Relaxed structures from a DFT study of interstitial C near the interface of SiO2 on the polar faces of 4H-SiC

They can include metastable forms and reference structures, such as a clean host or a free molecule. Learned potentials proposed many of the starting structures, and made any amorphous part.

A periodic cell (C92H8O63Si120, charge +2), relaxed in HSE06:
283
Lattice="11.0972 0 0 -0.4268 11.089 0 -0.8096 0.6209 25.9901" pbc="T T T"
C 4.072 4.637 0.504
C 4.943 1.637 0.646
C 3.181 7.627 0.625
C 7.978 1.046 0.724
C 0.981 5.302 0.719
C 6.169 6.866 0.697
C 8.289 9.03 0.699
C 10.865 0.112 0.763
C 1.899 2.382 0.758
C 10.026 3.052 0.789
C 7.046 3.893 0.771
C 9.198 6.071 0.8
C 0.196 8.291 0.804
C 5.317 9.818 0.779
C 2.33 10.561 0.756
Si 3.639 2.901 1.22
Si 2.764 5.855 1.158
Si 6.61 2.177 1.332
Si 5.749 5.134 1.278
Si 7.867 7.323 1.339
Si 4.889 8.087 1.319
Si 1.908 8.82 1.333
Si 7.049 10.326 1.254
Si 4.045 11.044 1.347
Si 1.472 0.661 1.369
Si 0.619 3.58 1.374
Si 8.752 4.324 1.374
Si -0.212 6.587 1.429
Si 9.995 9.5 1.368
Si 9.65 1.362 1.484
C 2.764 5.847 3.12
C 6.613 2.155 3.224
C 3.633 2.901 3.154
C 8.753 4.367 3.249
C 5.742 5.117 3.185
C 7.89 7.322 3.229
C 4.892 8.073 3.21
C 1.918 8.807 3.229
C 7.051 10.312 3.18
C 4.049 11.036 3.232
C 1.484 0.668 3.255
C 9.624 1.385 3.321
C 0.634 3.611 3.259
C -0.206 6.575 3.288
C 10.014 9.522 3.257
Si 6.189 0.427 3.826
Si 3.198 1.18 3.829
Si 8.329 2.64 3.847
Si 5.325 3.394 3.809
Si 2.354 4.131 3.798
Si 7.452 5.598 3.835
Si 4.461 6.344 3.806
Si 1.512 7.074 3.838
Si 6.605 8.573 3.817
Si 3.62 9.304 3.84
Si 0.229 1.896 3.903
Si 10.462 4.848 3.874
Si 9.595 7.806 3.875
Si 0.632 10.027 3.866
Si 8.74 10.751 3.881
C 6.19 0.419 5.726
C 3.2 1.174 5.744
C 8.346 2.644 5.722
C 5.332 3.387 5.717
C 2.355 4.134 5.721
C 7.455 5.598 5.739
C 4.466 6.346 5.723
C 1.508 7.076 5.745
C 6.601 8.567 5.729
C 3.619 9.297 5.744
C 0.225 1.899 5.787
C 10.464 4.855 5.761
C 9.597 7.809 5.766
C 0.635 10.032 5.773
C 8.737 10.757 5.772
Si 6.645 2.154 6.268
Si 3.623 2.905 6.326
Si 8.751 4.369 6.341
Si 5.741 5.116 6.336
Si 7.876 7.331 6.345
Si 4.052 11.014 6.323
Si 1.498 0.669 6.386
Si 9.604 1.398 6.354
Si 0.656 3.632 6.361
Si 2.776 5.849 6.369
Si -0.202 6.583 6.354
Si 4.898 8.067 6.354
Si 1.918 8.799 6.373
Si 10.022 9.533 6.384
Si 7.028 10.278 6.371
C 6.673 2.153 8.132
C 9.604 1.395 8.239
C 8.755 4.367 8.234
C 5.731 5.114 8.241
C -0.201 6.587 8.241
C 7.866 7.337 8.232
C 4.052 11.012 8.25
C 1.498 0.673 8.297
C 3.633 2.89 8.258
C 0.666 3.63 8.253
C 2.769 5.839 8.284
C 4.891 8.068 8.267
C 1.919 8.801 8.279
C 10.018 9.538 8.28
C 7.019 10.284 8.284
Si 4.978 1.665 8.587
Si 10.056 3.11 8.828
Si 7.019 3.874 8.78
Si 9.173 6.126 8.807
Si 7.908 0.921 8.865
Si 1.923 2.402 8.913
Si 4.039 4.608 8.913
Si 1.057 5.351 8.903
Si 6.169 6.835 8.878
Si 3.193 7.565 8.911
Si 0.202 8.304 8.89
Si 8.302 9.047 8.893
Si 5.316 9.783 8.91
Si 2.341 10.523 8.9
Si -0.651 11.265 8.895
C 5.251 1.718 10.443
C 10.034 3.095 10.698
C 6.976 3.865 10.653
C 9.152 6.13 10.663
C 7.907 0.911 10.805
C 1.857 2.414 10.842
C 1.035 5.346 10.823
C 6.151 6.821 10.783
C 3.18 7.566 10.829
C 0.17 8.29 10.788
C 8.275 9.046 10.794
C 5.285 9.79 10.844
C 2.289 10.5 10.81
C -0.67 11.266 10.795
C 4.011 4.593 10.851
Si 8.742 4.377 11.081
C 4.402 1.547 11.347
Si 1.445 0.668 11.43
Si 5.75 5.093 11.401
Si -0.276 6.562 11.402
Si 7.867 7.299 11.388
Si 1.855 8.76 11.436
Si 9.994 9.537 11.398
Si 9.617 1.421 11.458
Si 6.846 2.238 11.503
Si 0.55 3.644 11.468
Si 2.732 5.86 11.476
Si 4.89 8.032 11.482
Si 7.012 10.274 11.454
Si 3.355 3.072 11.71
Si 3.907 10.738 11.657
C 8.704 4.325 12.806
C 1.46 0.674 13.28
C 5.793 5.074 13.271
C -0.314 6.526 13.301
C 7.878 7.261 13.28
C 1.852 8.785 13.311
C 9.996 9.553 13.264
C 7.002 10.273 13.334
C 9.563 1.445 13.433
C 6.581 2.166 13.371
C 0.527 3.627 13.42
C 2.75 5.857 13.382
C 4.897 8.04 13.423
C 3.984 10.922 13.51
C 3.512 2.958 13.595
Si 10.16 4.793 13.848
Si 7.612 5.433 13.793
Si 8.347 2.88 13.899
Si 4.528 6.286 13.945
Si 1.382 7.067 13.924
Si 9.569 7.811 13.855
Si 0.59 10.038 13.906
Si 8.713 10.763 13.943
Si 6.16 0.403 14
Si 3.118 1.133 14.033
Si 0.202 1.87 14.016
Si 5.326 3.43 13.998
Si 6.647 8.512 13.976
Si 2.167 4.233 14.132
Si 3.519 9.155 14.112
C 8.688 4.407 15.132
H 1.227 7.142 15.371
O 9.515 7.938 15.478
O 0.631 10.211 15.542
O 6.062 0.481 15.598
O 2.916 1.003 15.644
O 5.537 3.631 15.609
O 4.77 6.14 15.559
O 6.975 8.556 15.594
O 8.716 10.502 15.564
O 0.409 1.656 15.662
O 1.852 4.533 15.711
O 3.277 8.882 15.699
Si 8.469 8.995 16.149
H 8.672 4.444 16.218
Si 1.483 0.529 16.266
Si 5.151 4.901 16.551
H 10.4 1.842 17.133
O 2.404 6.738 17.144
Si 6.211 0.754 17.182
Si 2.339 5.128 17.156
Si 3.044 8.225 17.188
O 7.45 1.768 17.338
O 3.817 4.522 17.366
O 6.215 5.285 17.684
O 8.734 8.94 17.707
O 4.877 1.469 17.761
O 4.513 8.172 17.826
O 6.039 10.392 17.858
O 1.183 11.484 17.853
O 10.009 1.563 17.967
O 2.053 9.101 18.103
Si 8.596 2.167 18.41
O 1.47 4.572 18.385
O 8.69 3.791 18.504
O 8.927 6.483 18.721
Si 5.555 9.066 18.667
Si 8.371 7.986 18.964
Si 1.449 10.32 18.986
O 6.761 8.072 19.057
Si 4.531 2.213 19.168
O 2.968 2.589 19.288
Si 5.855 5.04 19.292
O 5.45 3.49 19.428
Si 8.683 5.075 19.499
Si 1.867 3.683 19.701
O 0.035 10.019 19.676
O 8.16 1.467 19.795
H 4.803 5.936 19.763
O 4.834 9.561 20.002
O 0.517 2.978 20.237
O 7.209 5.226 20.15
O 2.487 10.665 20.194
O 4.947 1.157 20.302
O 9.023 8.599 20.287
O 9.784 4.846 20.645
Si 4.038 10.766 20.699
Si 10.067 9.693 20.845
O 2.433 4.635 20.907
Si 8.659 1.171 21.299
Si -0.529 3.598 21.322
O 9.232 10.986 21.331
O 9.511 2.473 21.757
O 1.063 6.701 21.762
O -0.244 9.019 22.086
O 7.335 0.934 22.213
Si 1.648 5.249 22.192
O 4.509 10.675 22.242
O 0.398 4.232 22.509
Si 0.203 7.638 22.763
Si 5.621 11.524 23.077
O 9.982 6.791 23.213
O 2.53 5.508 23.523
O 5.23 1.57 23.85
O 1.153 7.925 24.049
O 8.837 4.468 24.121
O 4.121 3.705 24.229
O 9.779 2.037 24.331
O 5.087 5.994 24.317
O 3.946 8.186 24.274
O 6.691 8.247 24.286
O 2.398 10.121 24.34
O 8.719 10.381 24.344
O 6.17 10.652 24.309
O 0.01 11.242 24.338
O 2.628 1.59 24.374
Si 9.602 5.88 24.479
Si 3.689 5.18 24.604
Si 4.081 2.21 24.748
Si 5.33 7.518 24.815
Si 2.451 8.566 24.761
Si 7.327 9.673 24.832
Si 1.509 11.323 24.9
Si 9.645 11.629 24.887
Si 8.811 3.124 25.051
O 7.464 2.143 25.342
O -0.089 5.665 25.303
O 8.574 6.777 25.363
H 1.006 3.011 25.654
H 6.265 4.505 25.666
H -0.633 8.866 25.7
H 4.476 10.448 25.676

A periodic cell (C92H8O63Si120, charge +1, net moment 1 μB), relaxed in HSE06:
283
Lattice="11.0972 0 0 -0.4268 11.089 0 -0.8096 0.6209 25.9901" pbc="T T T"
C 4.071 4.638 0.503
C 4.942 1.638 0.644
C 3.18 7.628 0.625
C 7.976 1.047 0.724
C 0.98 5.303 0.72
C 6.168 6.867 0.696
C 8.287 9.031 0.699
C 10.863 0.112 0.762
C 1.897 2.383 0.756
C 10.025 3.053 0.787
C 7.044 3.894 0.77
C 9.196 6.072 0.8
C 0.194 8.292 0.803
C 5.316 9.819 0.777
C 2.328 10.562 0.755
Si 3.637 2.902 1.224
Si 2.763 5.856 1.162
Si 6.609 2.179 1.335
Si 5.748 5.135 1.282
Si 7.865 7.324 1.342
Si 4.888 8.088 1.323
Si 1.906 8.821 1.336
Si 7.047 10.327 1.259
Si 4.044 11.045 1.349
Si 1.47 0.662 1.372
Si 0.617 3.581 1.377
Si 8.75 4.325 1.376
Si -0.214 6.588 1.431
Si 9.993 9.501 1.372
Si 9.648 1.363 1.486
C 2.763 5.849 3.117
C 6.612 2.156 3.222
C 3.631 2.903 3.151
C 8.752 4.368 3.247
C 5.741 5.119 3.184
C 7.888 7.323 3.229
C 4.891 8.074 3.209
C 1.916 8.808 3.227
C 7.049 10.313 3.179
C 4.047 11.037 3.229
C 1.482 0.668 3.253
C 9.622 1.386 3.319
C 0.632 3.611 3.256
C -0.208 6.577 3.287
C 10.013 9.523 3.257
Si 6.187 0.429 3.832
Si 3.197 1.181 3.833
Si 5.323 3.395 3.813
Si 2.352 4.133 3.801
Si 7.45 5.599 3.84
Si 4.46 6.345 3.811
Si 1.511 7.076 3.842
Si 6.603 8.575 3.823
Si 3.618 9.305 3.845
Si 0.228 1.897 3.906
Si 8.328 2.641 3.85
Si 10.461 4.849 3.877
Si 9.593 7.807 3.88
Si 0.631 10.028 3.871
Si 8.739 10.752 3.886
C 6.187 0.42 5.723
C 3.197 1.175 5.737
C 8.346 2.646 5.718
C 5.329 3.388 5.713
C 2.353 4.137 5.712
C 7.454 5.599 5.738
C 4.465 6.348 5.722
C 1.508 7.077 5.744
C 6.6 8.569 5.729
C 3.617 9.297 5.739
C 0.224 1.9 5.785
C 10.463 4.857 5.759
C 9.595 7.81 5.767
C 0.634 10.033 5.772
C 8.736 10.758 5.773
Si 6.644 2.156 6.275
Si 3.618 2.905 6.331
Si 8.751 4.37 6.346
Si 5.739 5.115 6.343
Si 4.047 11.016 6.333
Si 1.499 0.671 6.391
Si 9.603 1.4 6.36
Si 0.656 3.633 6.365
Si 2.776 5.848 6.374
Si -0.202 6.584 6.359
Si 7.874 7.332 6.351
Si 4.895 8.071 6.362
Si 1.919 8.8 6.379
Si 10.021 9.534 6.389
Si 7.024 10.281 6.379
C 6.679 2.159 8.123
C 9.604 1.396 8.24
C 3.624 2.89 8.234
C 8.757 4.37 8.23
C 5.73 5.114 8.239
C -0.199 6.588 8.24
C 7.865 7.338 8.233
C 4.044 11.019 8.234
C 1.497 0.672 8.296
C 0.666 3.631 8.251
C 2.772 5.837 8.284
C 4.891 8.075 8.269
C 1.92 8.802 8.279
C 10.017 9.539 8.28
C 7.016 10.287 8.285
Si 4.984 1.677 8.628
Si 10.056 3.112 8.831
Si 7.02 3.874 8.787
Si 9.175 6.127 8.81
Si 7.902 0.927 8.872
Si 1.928 2.402 8.915
Si 4.04 4.592 8.916
Si 1.06 5.35 8.905
Si 6.165 6.836 8.881
Si 3.194 7.564 8.915
Si 0.204 8.305 8.894
Si 8.298 9.051 8.896
Si 5.305 9.802 8.921
Si 2.348 10.527 8.907
Si -0.65 11.268 8.898
C 5.274 1.747 10.397
C 10.04 3.099 10.698
C 7.011 3.887 10.651
C 9.161 6.136 10.664
C 7.926 0.916 10.804
C 1.855 2.412 10.841
C 1.041 5.343 10.822
C 6.151 6.823 10.784
C 3.182 7.56 10.83
C 0.173 8.287 10.789
C 8.275 9.048 10.794
C 2.286 10.489 10.814
C -0.665 11.265 10.796
C 4.019 4.578 10.851
C 5.279 9.797 10.852
Si 8.75 4.382 11.081
Si 1.453 0.665 11.425
C 4.414 1.518 11.355
Si 6.803 2.231 11.447
Si 5.759 5.085 11.392
Si -0.27 6.562 11.401
Si 7.869 7.3 11.385
Si 1.86 8.762 11.434
Si 9.997 9.538 11.395
Si 7.007 10.285 11.446
Si 9.618 1.422 11.451
Si 0.561 3.636 11.464
Si 2.744 5.846 11.472
Si 4.89 8.041 11.481
Si 3.394 3.02 11.704
Si 3.909 10.786 11.672
C 8.714 4.33 12.806
C 1.463 0.672 13.283
C 6.576 2.163 13.347
C 5.796 5.07 13.268
C -0.31 6.523 13.303
C 7.88 7.261 13.28
C 1.853 8.779 13.313
C 9.997 9.552 13.263
C 7.002 10.273 13.331
C 9.565 1.445 13.428
C 0.53 3.623 13.421
C 2.753 5.851 13.381
C 4.898 8.035 13.425
C 3.979 10.902 13.544
C 3.508 2.957 13.609
Si 7.614 5.43 13.788
Si 9.573 7.808 13.85
Si 8.34 2.876 13.877
Si 10.163 4.787 13.85
Si 4.53 6.28 13.938
Si 1.388 7.062 13.921
Si 0.594 10.035 13.901
Si 8.712 10.765 13.934
Si 6.154 0.403 13.991
Si 3.125 1.13 14.04
Si 0.202 1.867 14.01
Si 5.325 3.421 13.988
Si 6.646 8.513 13.969
Si 2.175 4.222 14.126
Si 3.521 9.153 14.115
C 8.685 4.398 15.128
H 1.234 7.132 15.369
O 9.517 7.938 15.476
O 0.633 10.204 15.542
O 6.084 0.493 15.596
O 5.548 3.623 15.604
O 4.763 6.131 15.559
O 6.975 8.557 15.593
O 8.719 10.504 15.56
O 2.911 1.006 15.656
O 0.399 1.649 15.663
O 1.85 4.532 15.71
O 3.273 8.863 15.706
Si 8.471 8.997 16.137
H 8.661 4.431 16.213
Si 1.478 0.525 16.26
Si 5.152 4.89 16.54
H 10.39 1.819 17.115
Si 2.343 5.117 17.149
Si 6.212 0.76 17.175
O 2.406 6.726 17.165
Si 3.041 8.214 17.187
O 7.449 1.774 17.351
O 3.821 4.509 17.365
O 6.213 5.277 17.68
O 8.735 8.943 17.7
O 4.879 1.478 17.758
O 4.509 8.169 17.835
O 6.03 10.399 17.862
O 1.176 11.477 17.852
O 10.015 1.573 17.968
O 2.052 9.09 18.111
Si 8.601 2.171 18.411
O 1.474 4.562 18.383
O 8.691 3.794 18.516
O 8.928 6.488 18.727
Si 5.553 9.069 18.663
Si 8.371 7.994 18.955
Si 1.45 10.317 18.98
O 6.762 8.078 19.054
Si 4.532 2.214 19.165
O 2.967 2.581 19.3
Si 5.849 5.042 19.284
O 5.443 3.493 19.442
Si 8.678 5.08 19.503
Si 1.866 3.68 19.7
O 0.04 10.021 19.683
O 8.17 1.468 19.799
H 4.8 5.941 19.755
O 4.84 9.557 20.008
O 7.202 5.232 20.148
O 0.514 2.982 20.24
O 2.491 10.665 20.189
O 4.954 1.155 20.296
O 9.02 8.607 20.282
O 9.777 4.851 20.654
Si 4.041 10.766 20.694
Si 10.067 9.694 20.845
O 2.431 4.633 20.907
Si 8.663 1.173 21.302
Si -0.532 3.603 21.323
O 9.236 10.988 21.339
O 9.513 2.476 21.763
O 1.062 6.701 21.762
O -0.249 9.016 22.087
O 7.336 0.937 22.214
Si 1.649 5.249 22.192
O 4.508 10.68 22.241
O 0.397 4.235 22.511
Si 0.201 7.636 22.765
Si 5.62 11.527 23.076
O 9.98 6.789 23.212
O 2.531 5.51 23.522
O 5.23 1.575 23.848
O 1.153 7.924 24.047
O 8.837 4.466 24.118
O 4.117 3.706 24.226
O 9.777 2.037 24.332
O 5.084 5.997 24.314
O 3.944 8.187 24.273
O 6.687 8.25 24.285
O 2.393 10.12 24.337
O 8.717 10.383 24.343
O 6.168 10.653 24.306
O 0.008 11.244 24.336
O 2.629 1.588 24.37
Si 9.6 5.879 24.481
Si 3.687 5.181 24.607
Si 4.079 2.211 24.751
Si 5.328 7.519 24.818
Si 2.45 8.567 24.764
Si 7.325 9.675 24.835
Si 1.507 11.324 24.902
Si 9.643 11.629 24.89
Si 8.81 3.124 25.053
O 7.462 2.143 25.34
O -0.09 5.669 25.302
O 8.569 6.775 25.361
H 1.004 3.011 25.652
H 6.264 4.506 25.665
H -0.636 8.868 25.699
H 4.476 10.449 25.675

A periodic cell (C92H8O63Si120, net moment 2 μB), relaxed in HSE06:
283
Lattice="11.0972 0 0 -0.4268 11.089 0 -0.8096 0.6209 25.9901" pbc="T T T"
C 4.07 4.638 0.507
C 4.943 1.638 0.647
C 3.179 7.628 0.628
C 7.976 1.048 0.727
C 0.98 5.303 0.724
C 6.167 6.867 0.7
C 8.286 9.032 0.702
C 10.863 0.112 0.766
C 1.897 2.383 0.759
C 10.025 3.054 0.79
C 7.044 3.895 0.773
C 9.196 6.073 0.802
C 0.193 8.292 0.805
C 5.316 9.819 0.78
C 2.328 10.562 0.759
Si 3.637 2.901 1.232
Si 2.762 5.856 1.171
Si 6.609 2.179 1.343
Si 5.748 5.134 1.29
Si 7.865 7.324 1.349
Si 4.887 8.089 1.33
Si 1.905 8.821 1.344
Si 7.046 10.328 1.268
Si 1.47 0.663 1.379
Si 0.618 3.581 1.384
Si 8.749 4.326 1.382
Si -0.214 6.588 1.437
Si 9.993 9.501 1.379
Si 4.045 11.045 1.357
Si 9.647 1.364 1.493
C 2.763 5.848 3.12
C 6.611 2.156 3.225
C 3.632 2.902 3.154
C 8.751 4.368 3.249
C 5.74 5.118 3.187
C 7.888 7.324 3.231
C 4.89 8.074 3.212
C 1.916 8.808 3.229
C 7.049 10.314 3.183
C 4.047 11.037 3.232
C 1.482 0.669 3.255
C 9.622 1.386 3.322
C 0.632 3.611 3.257
C -0.208 6.577 3.288
C 10.012 9.523 3.259
Si 6.186 0.429 3.843
Si 3.197 1.181 3.844
Si 5.323 3.394 3.825
Si 2.353 4.132 3.81
Si 7.449 5.599 3.847
Si 4.46 6.345 3.819
Si 1.51 7.075 3.849
Si 6.603 8.575 3.831
Si 0.228 1.897 3.914
Si 8.327 2.641 3.859
Si 10.461 4.849 3.883
Si 9.593 7.807 3.886
Si 3.618 9.306 3.854
Si 0.631 10.029 3.879
Si 8.738 10.753 3.894
C 6.186 0.421 5.728
C 3.197 1.175 5.741
C 8.345 2.646 5.72
C 5.328 3.387 5.718
C 2.354 4.135 5.715
C 7.453 5.599 5.739
C 4.465 6.348 5.724
C 1.508 7.077 5.744
C 6.599 8.57 5.731
C 3.617 9.299 5.742
C 0.225 1.9 5.786
C 10.464 4.857 5.758
C 9.595 7.811 5.768
C 0.634 10.033 5.774
C 8.735 10.759 5.775
Si 6.642 2.155 6.294
Si 1.501 0.671 6.402
Si 9.603 1.402 6.368
Si 3.619 2.902 6.352
Si 0.657 3.634 6.372
Si 8.751 4.37 6.352
Si 5.737 5.113 6.352
Si 2.776 5.846 6.382
Si -0.201 6.583 6.365
Si 7.873 7.331 6.358
Si 4.894 8.072 6.371
Si 1.92 8.8 6.387
Si 10.021 9.535 6.397
Si 7.023 10.284 6.389
Si 4.047 11.018 6.353
C 6.679 2.159 8.13
C 9.608 1.397 8.239
C 3.62 2.886 8.243
C 8.758 4.373 8.227
C 5.728 5.114 8.24
C -0.199 6.588 8.24
C 7.864 7.338 8.234
C 4.04 11.019 8.241
C 1.498 0.672 8.298
C 0.664 3.632 8.25
C 2.772 5.836 8.285
C 4.891 8.076 8.271
C 1.918 8.799 8.279
C 10.017 9.539 8.282
C 7.015 10.289 8.287
Si 4.984 1.675 8.696
Si 10.055 3.115 8.836
Si 7.021 3.874 8.797
Si 9.175 6.127 8.815
Si 7.905 0.929 8.885
Si 1.926 2.404 8.928
Si 4.04 4.585 8.927
Si 1.06 5.349 8.91
Si 6.163 6.836 8.887
Si 3.194 7.563 8.92
Si 0.204 8.303 8.9
Si 8.296 9.052 8.901
Si 5.301 9.807 8.932
Si 2.348 10.524 8.919
Si -0.646 11.269 8.904
C 5.34 1.759 10.436
C 7.036 3.914 10.649
C 10.033 3.107 10.697
C 9.167 6.144 10.664
C 7.967 0.91 10.804
C 1.824 2.426 10.84
C 1.039 5.346 10.823
C 6.149 6.827 10.785
C 3.181 7.554 10.831
C 0.169 8.281 10.791
C 8.275 9.049 10.794
C 2.273 10.459 10.812
C -0.651 11.263 10.796
C 4.018 4.57 10.853
C 5.275 9.804 10.855
Si 8.751 4.393 11.083
Si 1.467 0.665 11.417
Si 9.631 1.42 11.447
C 4.392 1.513 11.393
Si 6.8 2.225 11.399
Si 5.762 5.079 11.385
Si -0.269 6.564 11.401
Si 7.869 7.301 11.383
Si 1.856 8.756 11.432
Si 9.999 9.54 11.392
Si 7.008 10.296 11.438
Si 0.552 3.638 11.462
Si 2.749 5.836 11.47
Si 4.888 8.051 11.478
Si 3.399 2.975 11.685
Si 3.893 10.827 11.655
C 8.722 4.338 12.808
C 1.466 0.672 13.279
C 6.591 2.168 13.329
C 5.797 5.07 13.264
C -0.309 6.524 13.303
C 7.88 7.263 13.279
C 1.851 8.774 13.312
C 9.997 9.554 13.261
C 7.002 10.276 13.326
C 9.572 1.448 13.424
C 0.527 3.627 13.422
C 2.752 5.851 13.38
C 4.897 8.033 13.423
C 3.975 10.891 13.545
C 3.499 2.962 13.61
Si 7.614 5.429 13.785
Si 9.573 7.81 13.844
Si 8.337 2.876 13.864
Si 10.163 4.788 13.853
Si 4.53 6.277 13.928
Si 1.389 7.06 13.918
Si 0.597 10.036 13.893
Si 8.711 10.771 13.924
Si 6.148 0.415 13.965
Si 3.134 1.132 14.026
Si 0.206 1.869 14.002
Si 5.324 3.409 13.961
Si 6.644 8.518 13.96
Si 2.178 4.218 14.119
Si 3.521 9.156 14.107
C 8.685 4.398 15.127
H 1.236 7.126 15.368
O 9.518 7.94 15.473
O 0.635 10.201 15.539
O 6.09 0.499 15.581
O 2.915 1.007 15.65
O 5.546 3.613 15.588
O 4.756 6.126 15.555
O 6.975 8.562 15.59
O 8.72 10.51 15.555
O 0.398 1.646 15.662
O 1.846 4.534 15.709
O 3.272 8.854 15.704
Si 8.471 9.002 16.124
Si 1.484 0.525 16.245
H 8.657 4.431 16.212
Si 5.151 4.877 16.518
H 10.383 1.788 17.089
Si 2.348 5.112 17.14
Si 6.209 0.764 17.154
O 2.411 6.721 17.177
Si 3.042 8.21 17.178
O 7.442 1.778 17.354
O 3.826 4.501 17.363
O 6.214 5.266 17.664
O 8.738 8.948 17.691
O 4.876 1.478 17.751
O 4.508 8.171 17.838
O 1.18 11.476 17.843
O 6.026 10.405 17.854
O 10.015 1.574 17.955
O 2.052 9.083 18.11
Si 8.603 2.169 18.401
O 1.481 4.561 18.383
O 8.696 3.792 18.519
O 8.932 6.49 18.726
Si 5.555 9.074 18.652
Si 8.374 7.999 18.942
O 6.765 8.083 19.046
Si 1.456 10.318 18.967
Si 4.534 2.215 19.156
O 2.968 2.577 19.307
Si 5.847 5.041 19.263
O 5.442 3.494 19.442
Si 8.675 5.082 19.497
Si 1.869 3.681 19.696
H 4.799 5.942 19.734
O 0.049 10.026 19.685
O 8.181 1.467 19.795
O 4.854 9.562 20.007
O 7.196 5.236 20.135
O 0.512 2.987 20.239
O 2.498 10.665 20.179
O 4.959 1.158 20.29
O 9.023 8.611 20.273
O 9.768 4.854 20.657
Si 4.047 10.768 20.685
Si 10.071 9.695 20.839
O 2.432 4.63 20.911
Si 8.666 1.172 21.298
Si -0.535 3.606 21.32
O 9.24 10.987 21.34
O 9.514 2.476 21.764
O 1.063 6.699 21.765
O -0.25 9.012 22.084
O 7.338 0.938 22.21
Si 1.649 5.246 22.194
O 4.507 10.685 22.235
O 0.394 4.236 22.51
Si 0.201 7.635 22.766
Si 5.62 11.529 23.073
O 9.981 6.788 23.215
O 2.529 5.505 23.526
O 5.23 1.576 23.847
O 1.153 7.925 24.047
O 8.838 4.465 24.121
O 4.118 3.705 24.23
O 9.777 2.037 24.335
O 5.081 5.998 24.315
O 3.942 8.188 24.276
O 6.684 8.251 24.289
O 2.39 10.12 24.34
O 8.716 10.384 24.346
O 6.169 10.653 24.301
O 0.008 11.246 24.34
O 2.631 1.586 24.373
Si 9.601 5.879 24.485
Si 3.686 5.179 24.614
Si 4.081 2.211 24.756
Si 5.326 7.52 24.825
Si 2.449 8.567 24.77
Si 7.323 9.677 24.84
Si 1.507 11.324 24.909
Si 9.643 11.63 24.896
Si 8.81 3.124 25.059
O 7.462 2.144 25.343
O -0.089 5.671 25.303
O 8.567 6.774 25.362
H 1.005 3.012 25.655
H 6.263 4.506 25.669
H -0.637 8.869 25.701
H 4.476 10.449 25.678
